Relaxed point defects in MgZn3O4 (Pmn21)

Each is one defect in a periodic cell, named by the atoms that it adds and removes. Nearby atoms may have rearranged, and its site needn't be the most stable one. Unless it was free, the lattice is the bulk crystal's, which may come from another functional.

One interstitial O atom (Mg8O33Zn24, charge -2), relaxed in r2SCAN:
65
Lattice="6.4858 5.6161 -5.1867 6.4858 -5.6161 -5.1867 -6.4858 5.6161 -5.1867" pbc="T T T"
O 6.487 4.771 -13.515
Zn 4.851 3.75 -13.06
Zn 8.115 3.864 -12.872
O 3.33 6.625 -11.275
O 1.582 3.601 -11.241
O 3.226 0.883 -10.979
O 6.447 0.958 -10.984
O 9.695 1.056 -10.984
O 4.83 3.774 -11.017
O 8.098 3.831 -10.907
O 1.639 9.279 -10.931
Zn 3.172 4.708 -10.619
Zn 1.599 1.863 -10.418
Zn 4.824 1.898 -10.398
Zn 8.063 1.921 -10.415
Mg 6.444 4.691 -10.361
Zn 1.682 7.307 -10.288
Mg 0.087 10.265 -10.277
Mg 0.242 4.712 -10.235
O 1.983 5.419 -9.328
O 9.724 -0.964 -8.558
O 6.44 -0.967 -8.496
O -1.629 1.872 -8.486
O 4.876 1.826 -8.422
O 8.065 1.849 -8.433
O 1.631 1.934 -8.43
O 6.51 4.639 -8.403
O 3.264 -0.871 -8.335
O -0.189 4.649 -8.254
O -1.685 7.448 -8.32
O 1.549 7.68 -8.272
Zn 8.092 -1.924 -7.996
Mg 9.722 0.911 -8.009
Zn 1.666 3.883 -7.855
Mg 3.083 6.427 -7.862
Zn 4.873 -1.9 -7.752
Zn 6.486 0.865 -7.785
Zn -0.012 1.048 -7.774
Mg 3.237 1.003 -7.78
Zn 0.017 6.555 -7.8
Zn -1.736 3.671 -7.727
Zn 8.1 3.674 -7.719
Zn 5.068 3.586 -7.597
O 3.474 4.552 -7.503
O 6.481 -4.76 -5.809
O 4.989 -1.802 -5.774
O -0.024 0.923 -5.798
O 3.24 0.927 -5.819
O 6.466 0.891 -5.839
O -1.667 3.729 -5.753
O 1.521 3.711 -5.774
O 5.055 3.623 -5.581
Zn 3.297 4.639 -5.456
Zn 4.883 -3.709 -5.278
Mg -0.05 4.691 -5.27
Zn 3.316 -0.952 -5.167
Zn -1.662 1.85 -5.192
Zn 1.608 1.865 -5.221
Zn 4.889 1.769 -5.115
Zn -3.269 4.63 -5.122
O 3.182 -0.954 -3.188
O -1.723 1.823 -3.204
O 1.584 1.762 -3.247
Zn -0.075 0.901 -2.604
Mg 3.194 0.893 -2.569

One interstitial Mg atom (Mg9O32Zn24, charge +2), relaxed in r2SCAN:
65
Lattice="6.4858 5.6161 -5.1867 6.4858 -5.6161 -5.1867 -6.4858 5.6161 -5.1867" pbc="T T T"
O 6.484 4.445 -13.723
Zn 4.819 3.637 -13.012
Zn 8.149 3.637 -13.01
O 3.248 6.571 -11.06
O 6.486 0.957 -10.998
O 4.91 3.774 -11.046
O 8.063 3.774 -11.045
O 1.666 9.337 -11.032
O 3.243 0.927 -10.949
O 9.729 0.926 -10.949
O 1.628 3.748 -10.916
Zn 3.294 4.703 -10.478
Zn 1.612 1.864 -10.356
Zn 4.879 1.918 -10.39
Zn 8.093 1.917 -10.39
Mg 6.487 4.755 -10.42
Zn 1.625 7.472 -10.382
Mg -0.001 4.671 -10.341
O 3.415 4.804 -8.484
O 3.237 -0.935 -8.42
O 9.73 -0.935 -8.421
O 4.838 1.87 -8.413
O 8.128 1.869 -8.413
O 6.486 4.742 -8.446
O -1.65 7.382 -8.403
O 1.647 7.383 -8.402
O 6.484 -0.898 -8.349
O -1.511 1.923 -8.302
O 1.506 1.923 -8.302
O -0.001 4.524 -8.324
Zn -0.007 0.596 -7.992
Zn -1.889 3.896 -7.973
Zn 1.888 3.895 -7.988
Mg 3.21 0.95 -7.831
Mg 9.757 0.95 -7.832
Zn 4.926 3.726 -7.817
Zn 8.045 3.725 -7.817
Zn -0.001 6.512 -7.779
Zn 4.867 -1.819 -7.721
Zn 8.102 -1.819 -7.721
Zn 6.482 0.992 -7.748
Mg -3.295 6.596 -7.726
Mg 3.293 6.596 -7.727
Mg 0.004 2.778 -6.969
O 0.001 1.041 -5.925
O 3.239 0.955 -5.872
O -1.492 3.71 -5.916
O 1.495 3.709 -5.918
O 6.486 0.91 -5.771
O 4.823 3.721 -5.846
O 6.487 -4.725 -5.747
O 4.858 -1.869 -5.731
Zn 3.193 -0.913 -5.288
Mg 6.487 4.591 -5.304
Zn 4.875 -3.752 -5.168
Zn 4.862 1.857 -5.196
Zn -3.2 4.635 -5.214
Zn 3.201 4.634 -5.216
Zn -1.717 1.847 -5.093
Zn 1.72 1.847 -5.09
Mg 0.002 4.79 -5.093
O 3.071 -0.813 -3.295
O -1.611 1.929 -3.168
O 1.608 1.928 -3.166
Zn -0.003 0.97 -2.556
